Relaxed surfaces of Sc7SiS5 (Cmcm)

Miller indices refer to the conventional cell with roughly a = 3.7 Å, b = 12.1 Å, c = 21.6 Å. A slab's termination, or an adsorbate's site, needn't be the most stable one. Unless it was free, the lattice is the bulk crystal's, which may come from another functional.

A (025) slab (30 S, 42 Sc and 6 Si atoms), relaxed in r2SCAN with the first 35 atoms held:
78
Lattice="3.6942 0 0 1.8471 37.0735 0 0 0 27.7381" pbc="T T F"
S 3.694 31.265 11.578
Sc 1.847 22.357 11.804
S 1.847 34.38 11.884
Sc 3.694 9.329 11.964
S 1.847 0.421 12.19
S 1.847 11.124 12.306
Si 1.847 7.26 12.374
S 3.694 3.54 12.544
Sc 1.847 26.005 12.522
Sc 3.694 29.052 12.811
Sc 3.694 12.852 12.857
S 1.847 14.688 12.978
Sc 3.694 16.474 13.318
Sc 1.847 31.975 13.275
Sc 3.694 35.274 13.506
S 1.847 18.299 13.637
Sc 3.694 1.324 13.768
Sc 1.847 4.623 13.999
Sc 3.694 20.123 13.956
S 1.847 21.909 14.296
Sc 3.694 23.745 14.417
Sc 3.694 7.545 14.463
S 3.694 33.058 14.73
Sc 1.847 10.593 14.752
Si 1.847 29.337 14.901
S 1.847 25.473 14.969
S 1.847 36.176 15.085
Sc 3.694 27.268 15.31
S 1.847 2.218 15.39
Sc 1.847 14.24 15.471
S 3.694 5.333 15.696
S 3.694 16.036 15.812
Si 3.694 12.172 15.88
Sc 3.694 30.916 16.028
S 1.847 8.451 16.05
Sc 1.847 34.925 7.617
Sc 1.847 0.82 7.813
Sc 1.847 4.471 8.55
S 3.694 6.272 8.57
S 1.847 32.567 8.63
Si 3.694 2.361 8.993
S 3.694 35.718 9.077
S 3.694 9.762 9.353
Sc 1.847 7.871 9.583
Sc 1.847 11.489 9.914
S 3.694 13.357 10.001
Sc 1.847 30.488 10.188
Sc 3.694 33.458 10.219
Sc 1.847 36.823 10.465
Sc 1.847 15.111 10.591
S 3.694 16.953 10.58
Sc 1.847 2.649 10.991
Sc 3.694 5.659 11.158
Sc 1.847 18.687 11.245
S 1.847 28.186 11.156
S 3.694 20.517 11.258
Si 3.694 24.262 11.785
Sc 1.847 17.89 16.004
Sc 1.847 33.946 16.275
S 3.694 19.612 16.68
Sc 1.847 21.445 16.69
Sc 3.694 36.841 16.829
Sc 3.694 3.119 17.047
Sc 1.847 6.295 17.347
S 3.694 23.218 17.273
Sc 3.694 9.375 17.371
Sc 1.847 25.103 17.366
Sc 1.847 28.716 17.676
S 3.694 26.824 17.914
S 3.694 0.879 18.293
Si 3.694 34.233 18.273
S 1.847 4.035 18.548
S 3.694 30.321 18.641
Sc 1.847 32.118 18.678
S 3.694 7.258 18.919
Sc 1.847 35.727 19.462
Sc 1.847 1.828 19.786
Sc 3.694 4.921 19.934

A (025) slab (50 S, 70 Sc and 10 Si atoms), relaxed in r2SCAN with the first 35 atoms held:
130
Lattice="3.6942 0 0 1.8471 37.0735 0 0 0 34.7509" pbc="T T F"
S 1.847 36.176 15.085
Sc 3.694 27.268 15.31
S 1.847 2.218 15.39
Sc 1.847 14.24 15.471
S 3.694 5.333 15.696
S 3.694 16.036 15.812
Si 3.694 12.172 15.88
Sc 3.694 30.916 16.028
S 1.847 8.451 16.05
Sc 1.847 33.964 16.318
Sc 1.847 17.764 16.364
S 3.694 19.599 16.484
Sc 1.847 21.385 16.825
Sc 3.694 36.886 16.782
Sc 3.694 3.112 17.012
S 3.694 23.21 17.143
Sc 1.847 6.235 17.274
Sc 3.694 9.534 17.505
Sc 1.847 25.035 17.462
S 3.694 26.821 17.803
Sc 1.847 28.656 17.923
Sc 1.847 12.456 17.969
S 3.694 0.895 18.237
Sc 3.694 15.504 18.259
Si 3.694 34.248 18.407
S 3.694 30.384 18.475
S 1.847 4.014 18.591
Sc 1.847 32.18 18.816
S 3.694 7.129 18.897
Sc 3.694 19.152 18.977
S 1.847 10.244 19.202
S 1.847 20.947 19.318
Si 1.847 17.083 19.386
Sc 1.847 35.827 19.534
S 3.694 13.362 19.557
Sc 1.847 34.952 7.643
Sc 1.847 0.831 7.836
Sc 1.847 4.442 8.535
S 3.694 6.235 8.524
S 1.847 32.599 8.651
Si 3.694 2.36 9.032
S 3.694 35.74 9.105
S 3.694 9.725 9.284
Sc 1.847 7.83 9.538
Sc 1.847 11.426 9.922
S 3.694 13.309 9.959
Sc 1.847 30.566 10.226
Sc 3.694 33.479 10.25
Sc 1.847 36.835 10.492
Sc 1.847 15.042 10.614
S 3.694 16.895 10.591
Sc 1.847 2.658 11.022
Sc 3.694 5.623 11.114
S 1.847 28.211 11.067
Sc 1.847 18.598 11.29
S 3.694 20.439 11.283
S 3.694 31.315 11.653
Sc 1.847 22.318 11.777
Si 3.695 24.218 11.803
Sc 3.694 9.257 11.867
S 1.847 34.404 11.896
S 1.847 0.433 12.232
Si 1.847 7.203 12.347
S 1.847 11.046 12.329
Sc 1.847 26.034 12.411
S 3.694 3.564 12.585
Sc 3.694 12.826 12.65
Sc 3.694 29.012 12.723
S 1.847 14.601 13.021
Sc 3.694 16.408 13.254
Sc 1.847 32.014 13.268
Sc 3.694 35.284 13.526
S 1.847 18.209 13.739
Sc 3.694 1.334 13.81
Sc 3.694 20.037 13.939
Sc 1.847 4.65 13.997
S 1.847 21.847 14.268
Sc 3.694 7.55 14.454
Sc 3.694 23.702 14.461
S 3.694 33.069 14.749
Sc 1.847 10.6 14.755
S 1.847 25.472 14.942
Si 1.847 29.333 14.899
Sc 1.847 1.795 19.834
Sc 3.694 22.683 19.892
S 1.847 24.523 20.052
Sc 3.694 4.689 20.29
Sc 3.694 26.318 20.37
Sc 1.847 8.031 20.498
S 1.847 28.17 20.553
Sc 3.694 11.147 20.774
Sc 1.847 14.424 20.997
Sc 3.694 29.984 21.03
S 1.847 31.795 21.265
Sc 3.694 17.335 21.462
Sc 3.694 33.572 21.632
S 1.847 5.786 21.7
Sc 1.847 20.42 21.754
Si 3.694 2.136 21.942
S 1.847 35.357 21.956
S 3.694 8.936 22.093
Sc 1.847 0.077 22.415
S 1.847 12.027 22.405
Sc 1.847 24.017 22.569
S 3.694 15.139 22.711
Si 3.694 22.05 22.699
S 1.847 18.235 22.998
S 3.694 25.92 23.026
Sc 1.847 27.769 23.003
Sc 1.847 3.722 23.17
Sc 3.694 6.694 23.265
S 3.694 29.486 23.69
Sc 1.847 31.345 23.67
Sc 1.847 9.577 23.852
Sc 3.694 12.928 24.057
Sc 1.847 16.101 24.343
Sc 3.694 19.157 24.336
S 3.694 33.085 24.323
Sc 1.847 34.974 24.362
Sc 3.694 1.503 24.746
S 3.695 36.678 24.997
Si 1.847 6.979 25.253
S 3.694 10.687 25.311
S 1.847 13.848 25.557
Sc 3.694 4.896 25.746
S 1.847 3.1 25.756
S 3.694 17.074 25.907
Sc 3.694 8.457 26.472
Sc 1.847 11.644 26.799
Sc 3.695 14.738 26.94

A (135) slab (50 S, 70 Sc and 10 Si atoms), relaxed in r2SCAN with the first 65 atoms held:
130
Lattice="8.1929 0 0 -3.8925 25.4782 0 0 0 29.1466" pbc="T T F"
Sc 0.716 14.507 11.734
S 0.645 0.775 11.882
S 3.196 15.307 11.967
S 1.446 4.361 12.051
Sc 5.675 16.107 12.199
Sc 1.648 23.256 12.341
S -0.052 16.88 12.399
Sc 6.372 1.288 12.494
Si 2.429 8.451 12.736
Sc 2.349 17.861 12.661
Sc 7.237 5.018 12.824
Sc -0.25 8.426 12.777
S 4.871 18.433 12.794
Sc -0.85 19.207 13.002
S -0.824 23.776 12.951
S 3.893 1.841 13.117
Sc 4.743 9.954 13.232
S 4.716 5.385 13.284
S -0.978 10.728 13.44
Sc -3.345 24.142 13.41
Si 1.464 20.709 13.498
Sc 4.142 20.735 13.457
Sc 1.543 11.3 13.573
Sc 1.413 2.395 13.74
S 3.945 12.28 13.835
Sc 2.244 5.905 13.893
Sc -1.783 13.053 14.035
S 2.447 24.8 14.183
S 0.697 13.854 14.267
S 7.14 2.908 14.352
Sc 3.176 14.654 14.5
Sc -0.85 21.803 14.641
S 5.642 15.427 14.7
Sc -0.019 25.313 14.795
Si -0.07 6.998 15.037
Sc -0.149 16.408 14.961
Sc 4.739 3.565 15.125
Sc 5.445 6.973 15.078
S 2.372 16.98 15.095
Sc 4.844 17.754 15.302
S -3.322 22.323 15.251
S 1.394 0.388 15.418
Sc 2.244 8.501 15.533
S 2.218 3.932 15.584
S 4.716 9.275 15.74
Sc 2.349 22.689 15.71
Si -1.035 19.256 15.798
Sc 1.644 19.282 15.758
Sc -0.955 9.847 15.874
Sc 7.107 0.942 16.041
S 1.446 10.827 16.135
Sc -0.254 4.452 16.194
Sc 3.912 11.6 16.336
S -0.052 23.347 16.483
S -1.802 12.401 16.568
S 4.641 1.455 16.652
Sc 0.678 13.201 16.8
Sc 4.844 20.35 16.942
S 3.144 13.974 17.001
Sc -2.518 23.86 17.095
Si 5.624 5.545 17.337
Sc 5.545 14.955 17.262
Sc 2.24 2.112 17.426
Sc 2.946 5.52 17.378
S -0.127 15.527 17.395
S 6.148 7.127 7.489
Si -0.637 11.676 8.239
Sc 4.998 11.366 8.332
Sc 4.022 7.915 8.571
S 1.515 8.15 8.593
S 4.051 13.68 8.609
Sc 1.59 12.908 8.834
Sc -0.924 8.766 9.082
Sc -1.634 14.209 9.145
S 0.769 15.251 9.119
Sc 6.148 5.42 9.339
Sc 3.25 15.927 9.591
S -2.5 16.773 9.553
S 3.772 5.721 9.778
S 2.431 18.349 9.915
Sc -0.054 17.528 10.027
S -0.881 19.921 10.304
Sc 2.198 9.841 10.408
Si 4.953 9.825 10.437
Sc 4.841 19.155 10.449
Sc 4.012 24.514 10.351
S 1.602 25.222 10.581
Sc 1.605 6.669 10.733
S 6.336 3.346 10.801
Sc 1.586 20.528 10.823
Sc -0.954 11.394 10.927
S -0.976 6.866 10.975
Si 3.921 22.004 11.096
S 1.548 12.165 11.197
Sc 4.066 12.745 11.19
Sc -1.628 22.12 11.248
Sc 3.091 0.107 11.362
Sc 3.947 3.92 11.561
Sc 4.717 7.343 11.628
S -1.753 13.727 11.585
S 2.354 20.813 17.538
Sc 2.364 16.3 17.603
Sc -0.239 7.148 17.701
S 3.213 24.397 17.689
S -0.258 2.483 17.968
Sc 4.708 8.57 18.081
Sc -0.805 17.872 18.11
Si 4.656 17.85 18.077
Sc -0.121 21.293 18.141
S 2.245 7.771 18.24
Sc 0.8 24.886 18.202
Sc 5.504 3.131 18.311
Sc 1.428 10.161 18.506
S -1.061 9.336 18.624
S -2.524 21.99 18.842
Sc 6.339 11.767 18.941
S 3.885 10.92 18.987
Sc 3.166 22.338 19.251
S 0.625 12.441 19.422
Sc 3.041 13.473 19.424
Sc 2.346 18.816 19.386
Sc -0.177 14.789 19.746
S 5.552 14.024 19.905
S -0.136 19.422 20.04
Sc -2.704 19.758 19.981
S 0.786 23.156 20.024
Sc 4.627 16.351 20.198
Si 2.08 15.988 20.317
S 3.328 20.481 21.128
Sc 1.014 21.15 21.296

A (013) slab (40 S, 56 Sc and 8 Si atoms), relaxed in r2SCAN with the first 40 atoms held:
104
Lattice="3.6942 0 0 0 42.1311 0 0 0 27.2407" pbc="T T F"
Si 1.847 9.319 11.737
S 1.847 16.771 11.721
Sc 0 14.932 11.754
Sc 0 18.579 11.912
S 0 35.223 11.939
S 1.847 38.36 12.032
S 1.847 2.488 12.123
S 1.847 20.424 12.078
S 0 41.489 12.078
S 0 5.625 12.216
Sc 0 22.269 12.243
S 1.847 24.077 12.434
Sc 0 25.916 12.401
Si 1.847 31.529 12.418
S 1.847 27.684 12.807
Sc 0 29.502 12.998
Sc 0 33.196 13.41
Sc 1.847 36.258 13.445
Sc 1.847 0.384 13.62
Sc 0 3.519 13.621
Sc 1.847 6.825 13.576
Sc 0 39.208 13.664
Sc 0 9.776 13.795
Sc 1.847 12.837 13.83
Sc 1.847 16.532 14.242
S 0 18.35 14.433
Si 0 14.505 14.823
Sc 1.847 20.118 14.839
S 0 21.957 14.806
Sc 1.847 23.765 14.997
S 1.847 40.409 15.024
S 0 1.415 15.118
S 1.847 4.544 15.163
S 0 7.674 15.208
S 0 25.61 15.163
S 1.847 10.811 15.302
Sc 1.847 27.455 15.329
S 0 29.263 15.52
Sc 1.847 31.102 15.487
Si 0 36.715 15.504
Sc 1.847 2.558 7.71
Sc 0 35.226 7.808
Sc 0 41.784 7.75
S 0 8.02 8.008
Sc 0 28.457 8.027
Sc 1.847 6.231 8.144
S 0 11.564 8.478
S 1.847 30.014 8.648
Si 0 4.182 8.779
Sc 1.847 9.693 8.889
S 0 15.192 8.874
S 0 33.131 8.945
Sc 1.847 13.316 8.964
S 1.847 36.324 8.996
S 0 39.549 8.971
S 1.847 0.51 9.176
S 0 18.829 9.151
Sc 1.847 16.989 9.308
S 0 22.436 9.533
Sc 1.847 20.59 9.631
Si 0 26.261 9.653
Sc 1.847 24.338 9.886
Sc 0 31.017 10.249
Sc 1.847 28.036 10.404
Sc 0 1.717 10.457
Sc 1.847 34.048 10.521
Sc 0 37.348 10.464
Sc 1.847 40.48 10.502
Sc 0 7.612 10.638
Sc 1.847 4.615 10.739
Sc 0 11.32 11.089
S 1.847 13.147 11.384
S 0 32.886 15.856
Sc 1.847 34.714 16.152
Sc 0 41.419 16.502
Sc 1.847 38.422 16.602
Sc 0 5.554 16.738
Sc 0 11.985 16.719
Sc 1.847 2.186 16.784
Sc 1.847 8.686 16.777
Sc 0 17.998 16.837
Sc 1.847 15.017 16.992
Sc 0 21.695 17.355
Si 1.847 19.772 17.587
Sc 0 25.443 17.609
S 1.847 23.598 17.708
Sc 0 29.045 17.932
S 0 3.393 18.065
S 1.847 27.205 18.09
S 0 9.71 18.245
S 1.847 6.485 18.27
S 1.847 12.903 18.295
Sc 0 32.717 18.277
S 1.847 30.842 18.366
Sc 0 36.341 18.352
Si 1.847 41.852 18.462
S 0 16.02 18.593
S 1.847 34.47 18.763
Sc 0 39.802 19.097
Sc 1.847 17.577 19.214
S 1.847 38.014 19.233
Sc 1.847 10.808 19.432
Sc 0 1.345 19.531
Sc 1.847 4.25 19.491

A (012) slab (30 S, 42 Sc and 6 Si atoms), relaxed in r2SCAN with the first 46 atoms held:
78
Lattice="3.6942 0 0 0 32.3527 0 0 0 30.4248" pbc="T T F"
Sc 0 8.115 11.709
S 0 25.576 11.836
S 1.847 9.854 12.241
Sc 1.847 19.97 12.317
S 1.847 28.637 12.526
Sc 1.847 2.103 12.577
Sc 0 11.666 12.56
Si 0 0.002 12.76
Sc 0 23.225 12.904
S 0 3.851 13.111
S 1.847 13.323 13.296
Sc 1.847 26.302 13.503
Si 1.847 17.172 13.647
Sc 1.847 5.509 13.847
Sc 0 15.072 13.83
S 0 20.889 13.881
Sc 0 29.556 14.09
S 0 7.32 14.166
S 1.847 23.951 14.571
Sc 1.847 9.059 14.698
Sc 1.847 0.058 14.868
Sc 0 18.62 14.939
S 0 10.838 15.212
S 0 27.015 15.212
Sc 0 3.057 15.486
Sc 1.847 21.618 15.557
Sc 1.847 12.618 15.727
S 1.847 30.078 15.854
S 0 14.356 16.259
Sc 0 24.473 16.335
S 0 0.787 16.544
Sc 0 6.605 16.595
Sc 1.847 16.168 16.578
Si 1.847 4.504 16.778
Sc 1.847 27.727 16.922
S 1.847 8.353 17.129
S 0 17.826 17.314
Sc 0 30.804 17.521
Si 0 21.675 17.665
Sc 1.847 19.574 17.848
Sc 0 10.011 17.865
S 1.847 25.392 17.899
Sc 1.847 1.706 18.108
S 1.847 11.823 18.184
S 0 28.453 18.589
Sc 0 13.561 18.716
Sc 0 26.489 7.745
S 0 24.095 8.413
Sc 0 30.012 8.667
Si 1.847 27.88 8.923
S 1.847 31.805 8.869
Sc 0 21.953 9.778
S 1.847 2.84 10.032
Sc 1.847 25.096 10.02
Sc 0 0.927 10.053
S 0 19.523 10.439
Sc 0 4.492 10.777
Sc 0 27.905 10.898
S 1.847 6.379 11.015
S 1.847 22.579 11.255
Sc 1.847 30.889 11.367
Sc 0 17.409 11.685
Sc 0 4.268 18.739
Sc 1.847 23.14 19.058
S 1.847 31.45 19.17
S 1.847 15.298 19.41
Sc 0 26.124 19.527
Sc 0 17.184 19.648
S 0 2.153 19.986
S 1.847 18.836 20.393
Sc 0 20.75 20.371
Sc 1.847 28.933 20.405
Sc 0 32.076 20.646
Si 1.847 26.149 21.502
S 1.847 22.224 21.555
Sc 0 24.017 21.757
S 0 29.934 22.012
Sc 0 27.54 22.679

A (013) slab (40 S, 56 Sc and 8 Si atoms), relaxed in r2SCAN with the first 42 atoms held:
104
Lattice="3.6942 0 0 0 42.1311 0 0 0 27.3299" pbc="T T F"
S 0 7.978 11.392
Si 0 4.133 11.782
Sc 1.847 9.745 11.798
S 0 11.585 11.766
Sc 1.847 13.393 11.957
S 1.847 30.036 11.983
S 0 15.238 12.122
S 0 33.173 12.077
S 1.847 36.303 12.122
S 0 39.433 12.168
S 1.847 0.439 12.261
Sc 1.847 17.082 12.288
Sc 1.847 20.73 12.446
S 0 18.891 12.479
Si 0 26.343 12.463
S 0 22.498 12.852
Sc 1.847 24.316 13.043
Sc 1.847 28.01 13.455
Sc 0 31.071 13.49
Sc 0 1.639 13.621
Sc 1.847 34.022 13.709
Sc 0 37.329 13.664
Sc 1.847 40.463 13.666
Sc 1.847 4.59 13.84
Sc 0 7.651 13.875
Sc 0 11.346 14.287
S 1.847 13.164 14.478
Si 1.847 9.319 14.867
Sc 0 14.932 14.884
S 1.847 16.771 14.851
Sc 0 18.579 15.042
S 0 35.223 15.069
S 1.847 20.424 15.208
S 1.847 38.36 15.162
S 0 41.489 15.208
S 1.847 2.488 15.253
S 0 5.625 15.346
Sc 0 22.269 15.373
Sc 0 25.916 15.531
Si 1.847 31.529 15.548
S 1.847 24.077 15.564
S 1.847 27.684 15.937
Sc 1.847 36.39 7.687
Sc 0 27.008 7.764
Sc 0 33.375 7.786
Sc 0 39.552 7.755
S 1.847 2.834 8.06
Sc 0 1.046 8.2
S 1.847 6.378 8.516
S 0 24.857 8.801
Si 1.847 41.13 8.838
Sc 0 4.507 8.931
S 1.847 10.01 8.908
Sc 0 8.135 8.975
S 1.847 28.077 8.956
S 0 31.172 8.979
S 1.847 34.302 9.143
S 0 37.437 9.115
S 1.847 13.639 9.196
Sc 0 11.803 9.348
S 1.847 17.235 9.573
Sc 0 15.402 9.672
Si 1.847 21.01 9.784
Sc 0 19.114 9.943
Sc 0 22.838 10.302
Sc 1.847 25.875 10.354
Sc 0 28.951 10.521
Sc 1.847 32.119 10.507
Sc 1.847 38.654 10.473
Sc 0 35.316 10.557
Sc 1.847 2.43 10.688
Sc 0 41.562 10.8
Sc 1.847 6.141 11.134
Sc 0 29.521 16.196
Sc 1.847 36.231 16.53
Sc 0 33.232 16.642
Sc 1.847 0.346 16.773
Sc 0 3.542 16.823
Sc 1.847 6.711 16.809
Sc 0 39.139 16.857
Sc 0 9.786 16.975
Sc 1.847 12.824 17.027
Sc 1.847 16.548 17.387
Si 0 14.651 17.546
Sc 1.847 20.26 17.658
S 0 18.426 17.757
Sc 1.847 23.858 17.982
S 0 22.022 18.134
S 0 1.36 18.187
S 1.847 40.355 18.215
S 1.847 4.49 18.351
S 0 7.585 18.374
S 0 25.652 18.422
Sc 1.847 27.527 18.355
Sc 1.847 31.155 18.399
S 1.847 10.805 18.529
Si 0 36.663 18.492
S 0 29.283 18.814
Sc 1.847 34.616 19.13
S 0 32.827 19.27
Sc 1.847 2.286 19.544
Sc 1.847 8.654 19.566
Sc 1.847 38.24 19.575
Sc 0 41.403 19.643

A (001) slab (20 S, 28 Sc and 4 Si atoms), relaxed in r2SCAN with the first 30 atoms held:
52
Lattice="6.311 0 0 -2.1625 7.0649 0 0 0 36.4414" pbc="T T F"
S 5.218 1.597 12.096
S 4.136 5.13 12.096
Sc 3.09 2.878 12.862
Sc 2.009 6.41 12.862
Si 2.248 0.688 14.397
Sc -0.148 1.887 14.397
Si 1.167 4.221 14.397
Sc -1.229 5.419 14.397
Sc 3.09 2.878 15.932
Sc 2.009 6.41 15.932
S 5.218 1.597 16.697
S 4.136 5.13 16.697
Sc 1.099 0.336 17.252
Sc 0.017 3.869 17.252
S 2.054 2.56 18.221
S 0.972 6.093 18.221
Sc 4.173 1.277 18.981
Sc 3.092 4.81 18.981
S 0 0 19.782
S -1.081 3.532 19.782
Sc 1.056 2.255 20.583
Sc -0.025 5.788 20.583
S 3.176 0.972 21.343
S 2.095 4.505 21.343
Sc 4.131 3.196 22.312
Sc 3.05 6.729 22.312
S 0.012 1.935 22.867
S -1.069 5.468 22.867
Sc 2.14 0.655 23.632
Sc 1.058 4.187 23.632
S 2.959 0.913 7.435
Sc 1.049 2.181 8.428
Sc -0.054 5.858 8.424
S -1.08 3.55 8.916
S 4.118 7.045 9.036
Sc 4.164 1.319 9.715
Sc 3.138 4.788 9.839
S 2.068 2.564 10.618
S 1.003 6.104 10.611
Sc 1.082 0.333 11.483
Sc -0.017 3.856 11.457
Sc 5.409 1.617 25.219
Si 2.985 2.862 25.158
Sc 4.346 5.234 25.152
Si 1.871 6.354 25.157
Sc 2.094 0.693 26.691
Sc 1.073 4.14 26.845
S -0.978 5.52 27.537
S -0.004 1.903 27.701
Sc 4.136 3.315 27.738
Sc 3.085 6.613 27.757
S 2.336 4.555 28.956

A (025) slab (30 S, 42 Sc and 6 Si atoms), relaxed in r2SCAN with the first 31 atoms held:
78
Lattice="3.6942 0 0 1.8471 37.0735 0 0 0 26.6947" pbc="T T F"
S 1.847 26.353 11.289
Sc 3.694 17.446 11.514
S 3.694 29.468 11.594
Sc 1.847 4.417 11.674
S 1.847 32.583 11.9
S 3.694 6.213 12.016
Si 3.694 2.349 12.084
Sc 3.694 21.093 12.232
S 3.694 35.702 12.254
Sc 1.847 24.141 12.522
Sc 1.847 7.941 12.568
S 3.694 9.777 12.688
Sc 1.847 11.563 13.029
Sc 3.694 27.063 12.986
Sc 1.847 30.362 13.216
S 3.694 13.387 13.347
Sc 3.694 33.486 13.478
Sc 1.847 15.212 13.666
Sc 1.847 36.785 13.709
S 3.694 16.998 14.007
Sc 1.847 18.834 14.127
Sc 1.847 2.634 14.173
S 1.847 28.146 14.441
Sc 3.694 5.681 14.463
Si 3.694 24.426 14.611
S 3.694 20.561 14.679
S 3.694 31.265 14.795
Sc 1.847 22.357 15.02
S 1.847 34.38 15.101
Sc 3.694 9.329 15.181
S 1.847 0.421 15.406
Sc 1.847 33.039 7.725
S 3.694 21.464 7.764
S 1.847 24.87 8.056
S 1.847 1.377 8.28
Sc 1.847 36.648 8.276
S 1.847 30.759 8.656
Si 3.694 34.549 8.743
Sc 1.847 22.623 9.046
S 1.847 4.862 9.062
Sc 3.694 19.597 9.244
Sc 3.694 2.977 9.289
Sc 3.694 6.583 9.631
Sc 3.694 25.538 9.605
S 1.847 8.458 9.718
Sc 1.847 28.649 10.092
Sc 3.694 31.908 10.146
Sc 3.694 10.207 10.311
S 1.847 12.047 10.301
Sc 1.847 34.815 10.711
S 3.694 23.27 10.84
Sc 1.847 0.746 10.859
Sc 3.694 13.778 10.957
S 1.847 15.605 10.982
Si 1.847 19.428 11.226
Si 1.847 7.267 15.658
S 1.847 11.146 15.721
Sc 3.694 12.981 15.737
S 3.694 3.494 15.797
Sc 1.847 26.027 15.828
Sc 3.694 29.036 15.975
S 1.847 14.718 16.398
Sc 3.694 16.562 16.387
Sc 1.847 31.94 16.546
Sc 3.694 35.219 16.642
Sc 3.694 1.207 16.874
S 1.847 18.314 16.98
Sc 3.694 20.192 17.066
Sc 1.847 4.728 17.187
Sc 3.694 23.801 17.406
Sc 3.694 7.253 17.615
S 1.847 21.91 17.636
Si 1.847 29.307 17.936
S 3.694 33.075 18.041
S 1.847 25.403 18.411
Sc 3.694 27.209 18.42
S 3.694 5.213 18.88
Sc 3.694 30.796 18.98

A (132) slab (40 S, 56 Sc and 8 Si atoms), relaxed in r2SCAN:
104
Lattice="8.1929 0 0 -3.1956 22.2182 0 0 0 27.0422" pbc="T T F"
S -0.938 6.999 7.782
Sc 1.463 6.2 7.855
Sc 4.878 7.577 8.506
S 2.407 8.404 8.565
S 4.806 1.876 9.175
S 8.119 0.265 9.322
Sc -0.044 8.866 9.308
Si 1.41 4.078 9.392
Sc 4.038 4.251 9.437
S 5.67 9.787 9.491
S -1.66 17.648 9.526
S 3.262 19.296 9.537
S -0.003 20.874 9.45
Sc 2.329 1.221 9.608
Sc 7.269 2.618 9.564
Si 1.808 15.654 9.743
Sc 2.441 21.757 9.72
Sc -2.45 20.094 9.782
Sc 0.85 18.289 9.85
Sc -0.754 15.325 9.994
Sc 4.068 16.948 9.961
Sc 7.328 5.651 10.124
Sc 3.168 10.305 10.115
S 0.71 11.167 10.247
S 4.843 6.31 10.592
Sc 2.302 6.798 10.855
Sc 6.465 11.851 10.913
S 3.998 12.502 11.086
Sc 1.558 13.265 11.437
S -0.07 7.627 11.452
Sc 5.681 8.353 11.797
Sc 4.841 2.043 11.896
Sc 8.015 0.692 12.044
Sc 1.733 3.598 12.045
S 2.366 1.189 12.072
Si 7.211 3.612 12.09
Sc -0.012 21.036 12.146
S 3.193 9.062 12.23
Sc 3.207 19.404 12.238
S -2.499 20.223 12.224
S 2.436 21.867 12.194
Sc 4.767 14.57 12.331
Sc -1.605 17.538 12.296
S 0.753 18.616 12.318
Sc 1.576 16.222 12.413
S 4.064 17.005 12.441
Si -0.69 14.636 12.502
Sc 0.722 9.781 12.574
Sc 4.869 5.014 12.75
S 6.438 10.5 13.004
S 2.385 5.673 13.281
Sc -0.144 6.12 13.515
Sc 4.036 11.433 13.527
S 1.508 11.88 13.761
S 5.647 7.053 14.039
Sc -0.977 12.539 14.292
Si 4.582 2.917 14.54
Sc 3.17 7.772 14.468
S 8.021 0.548 14.601
Sc 2.317 1.331 14.63
Sc 5.498 0.015 14.747
Sc 7.319 2.983 14.712
S -0.056 21.155 14.724
S 0.7 8.49 14.812
S -1.739 17.904 14.849
S 3.196 19.548 14.818
Sc -2.51 20.367 14.804
Sc 0.709 18.735 14.896
Si 4.874 13.941 14.952
Sc 2.16 13.955 14.997
S 1.526 16.364 14.97
Sc 4.07 16.861 14.998
Sc -0.949 15.509 15.146
Sc 6.405 9.2 15.245
Sc 2.334 4.288 15.605
S 3.962 9.926 15.59
S -0.105 5.051 15.956
Sc 5.62 5.701 16.129
Sc 1.591 10.755 16.187
S -0.95 11.243 16.45
S 3.183 6.386 16.795
Sc 0.725 7.248 16.927
Sc 4.758 11.902 16.918
Sc 4.647 2.228 17.048
Sc 8.017 0.604 17.081
Sc -0.153 21.482 17.192
Si 2.084 1.898 17.3
Sc -1.744 18.014 17.322
Sc 3.147 19.677 17.261
Sc 1.564 16.331 17.435
Sc 4.816 14.935 17.478
S -2.565 20.475 17.505
S 2.357 22.123 17.516
S 6.415 7.766 17.551
Sc -0.146 13.302 17.605
S 0.7 18.897 17.592
Sc 3.937 8.687 17.734
Si 2.482 13.475 17.65
S 3.966 17.288 17.72
S -0.914 15.677 17.867
S 1.486 9.149 18.478
Sc -0.985 9.975 18.536
Sc 2.429 11.353 19.187
S 4.831 10.554 19.261
